Relaxed point defects in DyBO3 (P-1)

Each is one defect in a periodic cell, named by the atoms that it adds and removes. Nearby atoms may have rearranged, and its site needn't be the most stable one. Unless it was free, the lattice is the bulk crystal's, which may come from another functional.

One interstitial H atom (B20Dy20HO60, charge +1), loosely relaxed in r2SCAN:
101
Lattice="8.088 -6.0208 -0.026 -6.0642 -6.967 5.9712 -8.3031 -5.1389 -5.9845" pbc="T T T"
O -7.033 -6.951 -5.255
O -5.058 -8.962 -5.233
Dy -4.782 -6.625 -4.917
O -3.242 -10.384 -4.791
O -0.811 -11.531 -4.628
B -8.184 -6.66 -4.564
Dy -1.079 -9.356 -4.395
B -4.404 -9.803 -4.323
B 1.702 -9.794 -4.335
O -8.794 -7.723 -3.891
O -2.663 -7.692 -3.865
O 1.086 -10.017 -3.158
O -4.997 -10.015 -3.131
O -3.371 -13.176 -2.867
O -5.396 -7.17 -2.875
O 0.702 -7.178 -2.885
O -1.619 -9.657 -2.164
O -7.734 -9.582 -2.169
O -3.641 -3.482 -2.149
B -4.012 -13.43 -1.707
Dy -9.357 -8.007 -1.716
Dy -3.266 -7.851 -1.658
B -6.041 -7.39 -1.712
B 0.085 -7.401 -1.708
Dy -7.36 -13.926 -1.65
Dy 2.863 -7.831 -1.646
B -8.345 -10.624 -1.459
B 1.881 -4.512 -1.454
O -7.642 -11.774 -1.386
B -2.288 -10.558 -1.385
O -3.522 -5.682 -1.379
O 2.595 -5.662 -1.415
B -4.237 -4.533 -1.448
O -5.181 -12.854 -1.251
O -7.235 -6.829 -1.296
O -1.095 -6.847 -1.255
O 5.026 -6.81 -1.249
O -1.659 -11.773 -1.105
Dy -11.753 -10.605 -1.103
Dy -5.653 -10.581 -1.109
Dy 0.478 -10.566 -1.119
Dy -1.518 -4.554 -1.096
O -3.38 -14.299 -0.806
O -9.488 -10.295 -0.769
O 2.699 -10.252 -0.777
O -5.4 -8.224 -0.785
O 0.739 -8.241 -0.796
O 0.73 -4.221 -0.762
O -1.248 -2.211 -0.782
O -3.418 -10.188 -0.72
H -2.138 -12.081 -0.037
O -5.014 -15.918 0.725
O -6.979 -13.909 0.707
O -6.964 -9.913 0.745
O -0.9 -9.862 0.735
O -8.946 -7.952 0.676
O 3.242 -7.853 0.721
O -2.875 -7.847 0.731
O -2.879 -3.843 0.759
Dy -4.761 -13.589 1.045
O -2.618 -12.387 1.032
Dy 5.495 -7.527 1.041
Dy -6.712 -7.559 1.064
Dy -0.608 -7.532 1.059
O -11.27 -11.295 1.209
O 0.902 -11.307 1.179
O -1.051 -5.262 1.182
B -1.989 -13.602 1.312
O -8.843 -12.457 1.338
O -5.13 -11.312 1.252
O 1.391 -6.384 1.331
B -8.13 -13.608 1.405
B -4.019 -7.516 1.419
B 2.089 -7.54 1.406
O -4.719 -6.363 1.353
B -0.267 -10.729 1.634
Dy -9.099 -10.291 1.607
Dy 3.08 -10.231 1.576
Dy 1.129 -4.225 1.582
B -6.324 -10.75 1.669
Dy -3.018 -10.142 1.668
B -2.201 -4.667 1.663
O -2.659 -14.503 2.092
O -4.635 -8.56 2.119
O 1.473 -8.585 2.098
O -6.972 -10.969 2.831
O -0.911 -10.982 2.793
O -2.745 -4.833 2.886
O -7.367 -8.124 3.089
O -1.287 -8.15 3.068
O -3.572 -10.418 3.845
O 2.559 -10.435 3.813
B -7.964 -8.335 4.279
B -1.854 -8.326 4.279
Dy -5.188 -8.779 4.356
B 1.941 -11.48 4.505
O -5.449 -6.615 4.609
O -3.009 -7.734 4.749
Dy -1.47 -11.497 4.876
O 0.787 -11.167 5.188
O -1.186 -9.158 5.184

One interstitial H atom (B20Dy20HO60, charge -1), loosely relaxed in r2SCAN:
101
Lattice="8.088 -6.0208 -0.026 -6.0642 -6.967 5.9712 -8.3031 -5.1389 -5.9845" pbc="T T T"
O -5.027 -8.921 -5.196
O -7.009 -6.921 -5.22
Dy -4.762 -6.621 -4.897
O -3.233 -10.381 -4.763
O -0.794 -11.493 -4.627
B -8.171 -6.623 -4.544
Dy -1.032 -9.283 -4.356
B -4.392 -9.796 -4.312
B 1.714 -9.825 -4.345
O -8.786 -7.686 -3.876
O -2.667 -7.649 -3.869
O 1.123 -10.122 -3.175
O -5.019 -10.033 -3.144
O 0.34 -7.496 -3.052
O -3.382 -13.228 -2.853
O -5.363 -7.164 -2.839
O -7.744 -9.546 -2.178
O -1.608 -9.529 -2.129
O -3.583 -3.5 -2.122
Dy -7.374 -13.948 -1.651
B -4.025 -13.447 -1.683
B 0.002 -7.512 -1.75
B -6 -7.412 -1.677
B 1.745 -4.722 -1.747
Dy -9.351 -7.894 -1.632
Dy -3.24 -7.87 -1.634
Dy 2.953 -7.849 -1.559
B -8.354 -10.59 -1.481
O -7.657 -11.752 -1.414
O -1.513 -11.732 -1.377
B -2.228 -10.58 -1.446
O -3.484 -5.699 -1.353
B -4.188 -4.547 -1.421
O -5.208 -12.878 -1.264
O 2.651 -5.737 -1.268
O -7.182 -6.85 -1.233
O -1.081 -6.851 -1.199
O 5.067 -6.821 -1.195
Dy -11.77 -10.607 -1.106
Dy -5.662 -10.597 -1.132
Dy 0.486 -10.588 -1.128
Dy -1.458 -4.535 -1.116
O -3.395 -14.293 -0.767
O -9.507 -10.274 -0.791
O -3.392 -10.275 -0.789
O 2.746 -10.261 -0.757
O -5.362 -8.264 -0.772
O 0.777 -8.241 -0.84
O 0.753 -4.19 -0.754
O -1.19 -2.207 -0.772
O -7.017 -13.874 0.645
O -5 -15.939 0.726
O -7.046 -9.852 0.7
O -0.878 -9.87 0.732
O -9.013 -7.884 0.745
O -2.871 -7.878 0.733
O -2.845 -3.831 0.747
O 3.271 -7.867 0.779
Dy -4.79 -13.557 1.121
O -5.235 -11.272 1.099
Dy -6.732 -7.559 1.089
Dy -0.603 -7.547 1.055
Dy 5.538 -7.51 1.079
O -11.252 -11.304 1.185
O 0.934 -11.301 1.173
O -1.049 -5.277 1.208
O -8.852 -12.424 1.324
O -2.774 -12.424 1.306
O -4.729 -6.414 1.342
B -8.141 -13.576 1.379
B -2.073 -13.578 1.405
B -4.026 -7.571 1.414
B 2.1 -7.561 1.434
O 1.39 -6.411 1.367
Dy 1.127 -4.22 1.523
B -6.392 -10.708 1.596
B -0.235 -10.725 1.637
Dy -3.019 -10.26 1.613
Dy 3.116 -10.266 1.6
Dy -9.136 -10.25 1.608
B -2.215 -4.691 1.65
O -2.687 -14.597 2.143
O -4.643 -8.612 2.11
O 1.476 -8.622 2.092
O -0.836 -10.955 2.817
O -7.013 -10.932 2.773
O -2.845 -4.914 2.825
O -7.39 -8.123 3.091
O -1.243 -8.115 3.088
H -4.931 -12.135 3.25
O -3.496 -10.483 3.805
O 2.551 -10.467 3.823
B -7.925 -8.333 4.307
B -1.839 -8.323 4.279
Dy -5.096 -8.871 4.374
B 1.926 -11.515 4.528
O -5.457 -6.652 4.609
O -3.006 -7.744 4.738
Dy -1.551 -11.486 4.869
O 0.783 -11.177 5.212
O -1.187 -9.153 5.194

One interstitial H atom (B20Dy20HO60, atomic moments summing to 0.7 μB), loosely relaxed in r2SCAN:
101
Lattice="8.088 -6.0208 -0.026 -6.0642 -6.967 5.9712 -8.3031 -5.1389 -5.9845" pbc="T T T"
O -5.053 -8.956 -5.224
O -7.03 -6.945 -5.243
Dy -4.782 -6.636 -4.911
O -3.245 -10.393 -4.786
O -0.812 -11.52 -4.647
B -8.188 -6.651 -4.56
Dy -1.087 -9.353 -4.395
B -4.41 -9.814 -4.328
B 1.693 -9.804 -4.34
O -8.793 -7.706 -3.873
O -2.685 -7.684 -3.877
O -5.025 -10.045 -3.151
O 1.085 -10.021 -3.157
O -3.411 -13.228 -2.892
O -5.385 -7.189 -2.863
O 0.719 -7.188 -2.88
O -1.626 -9.534 -2.155
O -7.737 -9.552 -2.148
O -3.6 -3.509 -2.134
Dy -7.375 -13.928 -1.655
B -4.03 -13.451 -1.718
B -6.007 -7.417 -1.69
B 0.1 -7.411 -1.695
Dy -9.345 -7.889 -1.639
Dy -3.239 -7.877 -1.64
Dy 2.883 -7.873 -1.646
B 1.82 -4.593 -1.554
B -8.349 -10.599 -1.455
B -2.237 -10.582 -1.462
O -7.643 -11.754 -1.386
O -1.529 -11.736 -1.392
O -3.5 -5.707 -1.363
B -4.211 -4.556 -1.437
O -5.203 -12.88 -1.266
O 5.034 -6.815 -1.254
O 2.612 -5.709 -1.31
O -7.18 -6.845 -1.242
O -1.061 -6.824 -1.246
Dy -11.758 -10.614 -1.108
Dy -5.647 -10.596 -1.119
Dy 0.464 -10.589 -1.121
Dy -1.511 -4.539 -1.089
O -3.386 -14.3 -0.808
O -9.504 -10.291 -0.769
O -3.392 -10.277 -0.778
O 2.722 -10.266 -0.781
O -5.365 -8.268 -0.782
O 0.747 -8.259 -0.795
O -1.233 -2.208 -0.773
O 0.738 -4.189 -0.731
O -5.021 -15.928 0.721
O -6.989 -13.914 0.711
O -7.011 -9.891 0.737
O -0.886 -9.881 0.731
O -8.976 -7.88 0.727
O -2.863 -7.874 0.721
O 3.245 -7.864 0.721
O -2.866 -3.845 0.753
Dy -4.736 -13.605 1.024
Dy 5.5 -7.532 1.049
Dy -6.719 -7.561 1.069
Dy -0.613 -7.548 1.062
O -11.288 -11.323 1.203
O -5.192 -11.315 1.167
O 0.93 -11.304 1.185
O -1.054 -5.274 1.208
O -8.847 -12.45 1.335
O -2.753 -12.444 1.322
O -4.724 -6.413 1.34
O 1.382 -6.402 1.341
B -8.141 -13.605 1.399
B -2.039 -13.595 1.39
B -4.017 -7.567 1.407
B 2.091 -7.555 1.405
B -6.356 -10.736 1.636
B -0.24 -10.729 1.64
Dy -9.131 -10.279 1.596
Dy -3.011 -10.266 1.588
Dy 3.096 -10.263 1.586
Dy 1.124 -4.225 1.591
B -2.223 -4.697 1.66
O -2.646 -14.643 2.086
O -4.627 -8.614 2.102
O 1.479 -8.604 2.095
O -6.949 -10.957 2.828
O -0.853 -10.949 2.819
O -2.842 -4.918 2.837
O -7.342 -8.12 3.103
O -1.23 -8.107 3.099
H -4.997 -12.115 3.324
O -3.54 -10.463 3.82
O 2.541 -10.449 3.821
Dy -5.16 -8.805 4.347
B -7.946 -8.332 4.288
B -1.84 -8.323 4.281
B 1.927 -11.495 4.516
O -5.453 -6.629 4.612
O -3.011 -7.75 4.734
Dy -1.5 -11.495 4.864
O 0.774 -11.182 5.201
O -1.191 -9.165 5.192

One interstitial Cl atom (B20ClDy20O60, charge -1), loosely relaxed in r2SCAN:
101
Lattice="8.088 -6.0208 -0.026 -6.0642 -6.967 5.9712 -8.3031 -5.1389 -5.9845" pbc="T T T"
O -7.041 -7.06 -5.266
Dy -4.814 -6.75 -4.953
O -0.761 -11.562 -4.669
O -3.224 -10.457 -4.678
B -8.177 -6.707 -4.572
B -4.439 -9.905 -4.386
B 1.661 -9.948 -4.315
Dy -1.052 -9.378 -4.331
O -2.716 -7.763 -3.89
O -8.817 -7.744 -3.893
O -5.166 -10.113 -3.248
O 1.049 -10.181 -3.142
O 0.284 -7.332 -3.073
O -3.365 -13.238 -2.865
O -5.386 -7.286 -2.895
O -7.812 -9.565 -2.169
O -1.596 -9.49 -2.096
O -3.58 -3.546 -2.053
B -0.035 -7.474 -1.783
Dy -7.44 -13.957 -1.715
B -4.066 -13.501 -1.743
Dy -9.434 -7.926 -1.673
Dy -3.271 -7.903 -1.658
B -6.025 -7.446 -1.716
O -1.536 -11.722 -1.49
B -2.25 -10.575 -1.52
O 2.573 -5.767 -1.478
B 1.913 -4.592 -1.521
O -7.67 -11.746 -1.363
B -8.394 -10.608 -1.444
B -4.228 -4.573 -1.367
O -5.232 -12.887 -1.336
Dy 2.939 -7.924 -1.282
O -7.167 -6.827 -1.286
O -3.568 -5.75 -1.33
Dy -5.706 -10.616 -1.18
O -1.134 -6.864 -1.181
O 5.057 -6.858 -1.181
Dy -11.804 -10.683 -1.096
Dy -1.536 -4.595 -1.077
Dy 0.435 -10.602 -1.042
O -3.504 -14.432 -0.88
O -3.449 -10.265 -0.91
O 0.725 -8.257 -0.885
O -5.406 -8.303 -0.791
O 0.756 -4.26 -0.843
O -1.217 -2.278 -0.786
O -9.533 -10.306 -0.723
O 2.722 -10.246 -0.686
O -0.917 -13.669 0.511
O -7.082 -14.013 0.592
O 3.261 -3.945 0.642
O -5.037 -16.067 0.728
O -3.013 -12.419 0.731
O -7.079 -9.9 0.733
O -2.918 -7.955 0.707
O -2.917 -3.867 0.762
Dy -4.894 -13.649 0.914
O -0.952 -9.939 0.857
O 3.3 -7.768 0.883
Dy -6.765 -7.562 1.049
B -1.762 -12.78 1.116
O -5.28 -11.351 1.14
Dy -0.65 -7.638 1.068
Dy 5.566 -7.534 1.098
O -11.315 -11.467 1.217
O 0.938 -11.346 1.197
O -1.089 -5.288 1.187
B -8.182 -13.719 1.349
O -8.879 -12.555 1.308
O 1.314 -6.426 1.279
B -4.062 -7.63 1.397
O -4.734 -6.459 1.351
Dy -3.126 -10.317 1.452
B 2.081 -7.521 1.474
B -6.425 -10.768 1.615
Dy -9.097 -10.472 1.616
Dy 1.104 -4.261 1.575
Dy 3.041 -10.34 1.68
B -2.259 -4.721 1.655
B -0.273 -10.849 1.849
O -4.697 -8.677 2.069
O 1.493 -8.593 2.09
Cl -2.866 -14.747 2.164
O -1.3 -11.983 2.166
O -7.046 -11.042 2.785
O -2.867 -4.95 2.838
O -0.171 -10.355 3.145
O -7.418 -8.202 3.08
O -1.292 -7.906 3.142
O -3.526 -10.528 3.727
O 2.524 -10.505 3.913
Dy -5.17 -8.863 4.305
B -7.959 -8.402 4.297
B -1.887 -8.292 4.28
B 1.9 -11.57 4.573
Dy -1.377 -11.504 4.632
O -5.484 -6.714 4.553
O -3.102 -7.814 4.738
O -1.252 -9.159 5.173
O 0.781 -11.351 5.327

One interstitial Cl atom (B20ClDy20O60, charge +1), loosely relaxed in r2SCAN:
101
Lattice="8.088 -6.0208 -0.026 -6.0642 -6.967 5.9712 -8.3031 -5.1389 -5.9845" pbc="T T T"
O -7.032 -6.933 -5.218
Dy -4.789 -6.626 -4.883
O -3.248 -10.37 -4.807
O -0.807 -11.496 -4.639
B -8.189 -6.63 -4.541
B -4.416 -9.791 -4.368
Dy -1.103 -9.317 -4.397
B 1.69 -9.784 -4.34
O -8.808 -7.685 -3.864
O -2.695 -7.644 -3.865
O -5.031 -10.006 -3.19
O 1.111 -10.005 -3.151
Cl -0.116 -5.586 -3.009
O -3.406 -13.217 -2.902
O 0.351 -7.425 -2.877
O -5.403 -7.178 -2.842
O -7.75 -9.549 -2.15
O -1.584 -9.531 -2.167
O -3.548 -3.52 -2.156
Dy -7.425 -13.941 -1.662
B -4.042 -13.449 -1.748
B -6.018 -7.42 -1.667
Dy -9.354 -7.886 -1.635
Dy -3.245 -7.901 -1.609
Dy 2.929 -7.904 -1.581
B -8.372 -10.598 -1.464
B -2.225 -10.571 -1.483
B -0.036 -7.628 -1.541
B -4.175 -4.566 -1.456
O -7.668 -11.753 -1.4
O -1.537 -11.736 -1.398
O -3.45 -5.705 -1.353
O 2.517 -5.736 -1.385
B 1.861 -4.547 -1.414
O -5.216 -12.88 -1.292
Dy -5.676 -10.578 -1.204
O -7.201 -6.861 -1.218
O 5.001 -6.833 -1.228
Dy -11.799 -10.638 -1.121
Dy 0.467 -10.626 -1.137
O -1.12 -7.006 -1.003
Dy -1.53 -4.524 -0.936
O -3.415 -14.302 -0.828
O -9.534 -10.283 -0.792
O -3.389 -10.246 -0.836
O -5.372 -8.266 -0.765
O 0.807 -8.34 -0.752
O -5.33 -4.252 -0.779
O -1.263 -2.222 -0.764
O 0.741 -4.187 -0.676
O -7.035 -13.949 0.631
O -5.031 -15.911 0.719
O -0.965 -13.884 0.736
O -0.921 -9.868 0.719
O -7.1 -9.793 0.707
O 3.24 -7.852 0.749
O 3.231 -3.815 0.714
O -2.908 -7.893 0.794
O -2.881 -3.83 0.784
Dy -4.767 -13.612 0.891
O -5.174 -11.132 0.964
Dy -6.761 -7.508 1.091
Dy 5.507 -7.498 1.075
O -11.295 -11.303 1.185
O 0.907 -11.274 1.175
Dy -0.622 -7.557 1.166
O -1.076 -5.256 1.249
O -8.812 -12.402 1.336
O -2.847 -12.43 1.307
B -8.156 -13.59 1.369
B -2.12 -13.569 1.412
B -4.071 -7.563 1.439
B 2.078 -7.538 1.421
O -4.761 -6.399 1.354
O 1.375 -6.383 1.355
B -6.262 -10.51 1.498
Dy -9.222 -10.235 1.537
B -0.277 -10.715 1.622
Dy 3.064 -10.254 1.589
Dy -3.051 -10.235 1.568
Dy 1.128 -4.194 1.618
B -2.251 -4.685 1.7
O -2.747 -14.614 2.112
O -4.711 -8.605 2.122
O 1.456 -8.588 2.104
O -0.893 -10.958 2.796
O -6.657 -10.713 2.829
O -2.887 -4.916 2.855
O -7.405 -8.128 3.107
O -1.264 -8.13 3.146
O -3.6 -10.491 3.822
O 2.513 -10.45 3.819
B -7.984 -8.35 4.295
B -1.88 -8.344 4.324
Dy -5.19 -8.818 4.351
B 1.893 -11.505 4.497
O -5.486 -6.638 4.595
Dy -1.504 -11.51 4.837
O -3.048 -7.767 4.764
O 0.736 -11.203 5.173
O -1.226 -9.184 5.224

One interstitial Cl atom (B20ClDy20O60, atomic moments summing to 0.9 μB), loosely relaxed in r2SCAN:
101
Lattice="8.088 -6.0208 -0.026 -6.0642 -6.967 5.9712 -8.3031 -5.1389 -5.9845" pbc="T T T"
O -5.069 -8.956 -5.249
O -7.035 -6.93 -5.21
Dy -4.781 -6.635 -4.886
O -3.257 -10.376 -4.791
O -0.841 -11.513 -4.664
B -8.199 -6.63 -4.547
B 1.697 -9.891 -4.367
Dy -1.08 -9.325 -4.371
B -4.42 -9.8 -4.342
O -8.815 -7.686 -3.858
O -2.699 -7.656 -3.87
O 1.122 -10.267 -3.218
O -5.034 -10.016 -3.164
O 0.35 -7.83 -2.955
Cl -0.115 -5.583 -3.007
O -3.437 -13.223 -2.864
O -5.395 -7.191 -2.839
O -7.752 -9.552 -2.157
O -1.61 -9.601 -2.176
O -3.545 -3.513 -2.167
Dy -7.422 -13.939 -1.669
B -4.052 -13.456 -1.69
B -6.007 -7.431 -1.661
Dy -9.364 -7.909 -1.621
Dy -3.231 -7.906 -1.624
Dy 2.922 -7.894 -1.574
B -0.032 -7.743 -1.631
B -8.363 -10.602 -1.471
B -2.238 -10.617 -1.461
B -4.162 -4.566 -1.466
O -7.664 -11.757 -1.398
O -1.539 -11.774 -1.354
O -3.424 -5.697 -1.374
O 2.51 -5.726 -1.387
B 1.852 -4.538 -1.425
O -5.217 -12.886 -1.218
Dy 0.477 -10.646 -1.153
O -7.195 -6.878 -1.211
O 4.957 -6.813 -1.192
Dy -11.784 -10.635 -1.135
Dy -5.673 -10.582 -1.147
O -1.121 -7.105 -1.088
Dy -1.491 -4.464 -1.049
O -3.416 -14.324 -0.794
O -9.525 -10.283 -0.799
O -3.393 -10.272 -0.812
O -5.36 -8.266 -0.752
O -5.322 -4.252 -0.794
O -1.278 -2.161 -0.772
O 0.825 -8.35 -0.73
O 0.752 -4.168 -0.663
O -7.047 -13.968 0.619
O -5.018 -15.976 0.728
O -0.974 -13.884 0.749
O -0.934 -9.869 0.707
O -7.12 -9.785 0.685
O -2.879 -3.812 0.75
O -2.902 -7.864 0.767
O 3.23 -7.852 0.755
Dy -4.803 -13.67 1.004
O -5.174 -11.031 1.044
O -11.252 -11.323 1.148
Dy -0.621 -7.554 1.104
Dy -6.774 -7.491 1.107
Dy 5.489 -7.5 1.091
O 0.901 -11.257 1.166
O -1.078 -5.25 1.173
O -8.805 -12.409 1.342
O -2.871 -12.439 1.329
O -4.756 -6.361 1.31
B -8.146 -13.597 1.381
B -2.134 -13.57 1.421
B -4.057 -7.519 1.416
B 2.069 -7.534 1.426
O 1.37 -6.378 1.354
Dy -9.216 -10.239 1.529
B -0.288 -10.704 1.616
B -6.264 -10.392 1.587
Dy -3.064 -10.232 1.577
Dy 3.069 -10.227 1.578
B -2.243 -4.68 1.645
Dy 1.128 -4.196 1.625
O -2.751 -14.623 2.122
O 1.457 -8.583 2.112
O -4.685 -8.535 2.131
O -0.899 -10.943 2.794
O -2.857 -4.912 2.819
O -6.646 -10.306 2.911
O -1.26 -8.12 3.12
O -7.417 -7.869 3.173
O -3.595 -10.479 3.826
O 2.52 -10.45 3.814
Dy -5.217 -8.812 4.327
B -1.875 -8.335 4.298
B -7.992 -8.245 4.323
B 1.904 -11.505 4.503
O -5.454 -6.622 4.62
O -3.039 -7.76 4.747
Dy -1.514 -11.503 4.842
O 0.74 -11.205 5.166
O -1.226 -9.18 5.205

One interstitial Be atom (B20BeDy20O60, charge +2), loosely relaxed in r2SCAN:
101
Lattice="8.088 -6.0208 -0.026 -6.0642 -6.967 5.9712 -8.3031 -5.1389 -5.9845" pbc="T T T"
Be -7.743 -5.022 -5.671
O -7.068 -6.492 -5.275
O -5.109 -8.905 -5.219
Dy -4.713 -6.587 -4.887
O -3.276 -10.318 -4.77
O -0.86 -11.434 -4.643
B -8.212 -6.593 -4.484
B -4.465 -9.768 -4.324
Dy -1.276 -9.186 -4.332
B 1.824 -9.899 -4.211
O -8.692 -7.663 -3.85
O -2.745 -7.57 -3.849
O -5.092 -10.05 -3.167
O 1.442 -9.87 -2.944
O -5.469 -7.177 -2.904
O 0.595 -7.231 -2.933
O -3.379 -13.249 -2.831
O -1.628 -9.483 -2.155
O -7.753 -9.516 -2.097
O -3.593 -3.475 -2.097
Dy -7.408 -13.886 -1.662
B -4.056 -13.467 -1.679
Dy 2.809 -7.901 -1.665
B -6.045 -7.394 -1.705
B 0.049 -7.395 -1.705
Dy -9.364 -7.853 -1.59
Dy -3.26 -7.825 -1.586
B -2.235 -10.545 -1.462
O -7.647 -11.729 -1.367
O -1.514 -11.689 -1.41
B -8.355 -10.576 -1.42
B -4.212 -4.514 -1.386
B 1.854 -4.535 -1.401
O -5.224 -12.872 -1.257
O -3.515 -5.673 -1.337
O 2.506 -5.714 -1.337
O -7.205 -6.813 -1.226
O -1.094 -6.782 -1.232
O 4.99 -6.78 -1.233
Dy -11.679 -10.618 -1.149
Dy -5.649 -10.578 -1.097
Dy 0.492 -10.555 -1.06
Dy -1.514 -4.517 -1.067
O -9.518 -14.271 -0.769
O -3.392 -10.243 -0.784
O -5.385 -8.232 -0.795
O 0.71 -8.217 -0.787
O -3.47 -14.349 -0.747
O -9.513 -10.272 -0.741
O 2.755 -10.231 -0.674
O 0.756 -4.128 -0.657
O -1.257 -2.138 -0.727
O -5.183 -16.513 0.748
O -6.989 -13.959 0.727
O -0.884 -9.861 0.742
O -9.002 -7.88 0.735
O -2.879 -7.852 0.74
O 3.232 -7.843 0.748
O -6.995 -9.878 0.788
O -2.847 -3.804 0.783
Dy -4.754 -13.5 1.087
Dy -6.742 -7.538 1.061
Dy -0.633 -7.535 1.064
Dy 5.403 -7.514 1.058
O -11.148 -11.28 1.237
O -5.177 -11.307 1.172
O 0.919 -11.294 1.207
O -1.043 -5.245 1.219
O -2.751 -12.41 1.291
B -2.068 -13.573 1.385
B -8.105 -13.531 1.426
O -8.721 -12.346 1.374
B -4.035 -7.563 1.422
B 2.074 -7.573 1.434
O -4.742 -6.412 1.409
O 1.351 -6.429 1.376
Dy -2.997 -10.252 1.582
Dy 3.103 -10.259 1.6
Dy -9.119 -10.195 1.638
B -6.291 -10.668 1.693
B -0.247 -10.712 1.657
B -2.208 -4.671 1.671
Dy 1.126 -4.317 1.681
O -2.712 -14.605 2.075
O -4.657 -8.64 2.065
O 1.483 -8.631 2.119
O -0.873 -10.929 2.831
O -2.825 -4.911 2.845
O -6.717 -10.772 2.972
O -7.39 -8.089 3.115
O -1.239 -8.093 3.114
O -3.592 -10.497 3.812
O 2.544 -10.517 3.838
Dy -5.265 -8.944 4.195
B -7.986 -8.289 4.311
B -1.87 -8.307 4.286
B 1.852 -11.476 4.516
O -3.059 -7.747 4.716
O -5.589 -6.686 4.735
Dy -1.543 -11.49 4.841
O 0.725 -11.154 5.21

One interstitial Be atom (B20BeDy20O60), loosely relaxed in r2SCAN:
101
Lattice="8.088 -6.0208 -0.026 -6.0642 -6.967 5.9712 -8.3031 -5.1389 -5.9845" pbc="T T T"
O -7.064 -6.987 -5.263
O -5.066 -8.986 -5.231
Dy -4.881 -6.627 -4.946
O -3.257 -10.413 -4.769
O -0.815 -11.554 -4.617
B -8.197 -6.69 -4.542
Dy -1.02 -9.413 -4.36
B -4.424 -9.832 -4.309
B 1.709 -9.768 -4.333
O -2.72 -7.782 -3.858
O -8.781 -7.733 -3.831
O 1.074 -10.022 -3.165
O -5.047 -10.042 -3.134
O 0.595 -7.185 -2.966
O -3.449 -13.24 -2.888
O -5.436 -7.19 -2.904
O -7.752 -9.698 -2.154
O -1.586 -9.541 -2.138
O -3.582 -3.474 -2.109
B -4.054 -13.423 -1.694
Dy 2.882 -7.862 -1.654
B -6.011 -7.408 -1.707
B 0.067 -7.402 -1.746
Dy -9.351 -7.9 -1.601
Dy -3.221 -7.88 -1.613
B -2.222 -10.579 -1.451
B -4.207 -4.541 -1.456
O -1.539 -11.747 -1.385
B -8.375 -10.637 -1.367
O -3.513 -5.701 -1.438
O 2.585 -5.696 -1.408
B 1.906 -4.523 -1.449
O -5.236 -12.853 -1.261
O -7.717 -11.852 -1.158
O -7.195 -6.869 -1.246
O -1.086 -6.828 -1.246
O 5.028 -6.802 -1.235
Dy -1.496 -4.53 -1.172
Dy -11.757 -10.576 -1.067
Dy 0.468 -10.596 -1.113
Dy -5.611 -10.56 -1.024
O -3.397 -14.234 -0.761
O 2.725 -10.256 -0.8
O -3.369 -10.238 -0.777
O -5.328 -8.227 -0.803
O 0.75 -8.231 -0.847
O 0.747 -4.219 -0.777
O -1.24 -2.198 -0.76
O -9.507 -10.275 -0.692
Be -7.416 -12.284 0.377
O -7.143 -13.937 0.56
O -5.006 -15.888 0.736
O -6.966 -9.776 0.709
O -8.961 -7.866 0.749
O 3.253 -7.863 0.704
O -2.839 -7.839 0.712
O -0.864 -9.876 0.75
O -2.854 -3.852 0.758
Dy -0.606 -7.527 1.022
Dy -4.782 -13.363 1.064
O 0.956 -11.296 1.15
Dy -6.676 -7.578 1.075
Dy 5.491 -7.544 1.067
O -11.275 -11.308 1.227
O -1.035 -5.272 1.208
O -8.837 -12.519 1.258
O -4.958 -11.089 1.318
O -4.686 -6.355 1.278
O 1.394 -6.406 1.323
B -8.255 -13.762 1.383
B -2.01 -13.565 1.44
O -2.668 -12.385 1.435
B -6.422 -11.048 1.449
B 2.098 -7.557 1.376
B -3.971 -7.49 1.421
Dy 3.123 -10.256 1.569
Dy -3.009 -10.177 1.639
Dy 1.111 -4.252 1.616
B -0.159 -10.669 1.657
Dy -9.027 -10.177 1.668
B -2.198 -4.69 1.668
O 1.47 -8.615 2.04
O -2.597 -14.619 2.135
O -4.552 -8.484 2.183
O -6.999 -10.963 2.79
O -0.597 -10.754 2.941
O -2.796 -4.895 2.865
O -7.348 -8.083 3.126
O -1.239 -8.062 3.103
O 2.514 -10.5 3.792
O -3.497 -10.434 3.886
Dy 0.813 -8.99 4.157
Dy -5.197 -8.817 4.309
B -7.95 -8.314 4.31
B -1.861 -8.294 4.284
B 1.934 -11.535 4.539
O -5.429 -6.646 4.669
O -3.013 -7.707 4.75
Dy -1.48 -11.514 4.884
O 0.791 -11.22 5.243
O -1.236 -9.171 5.183
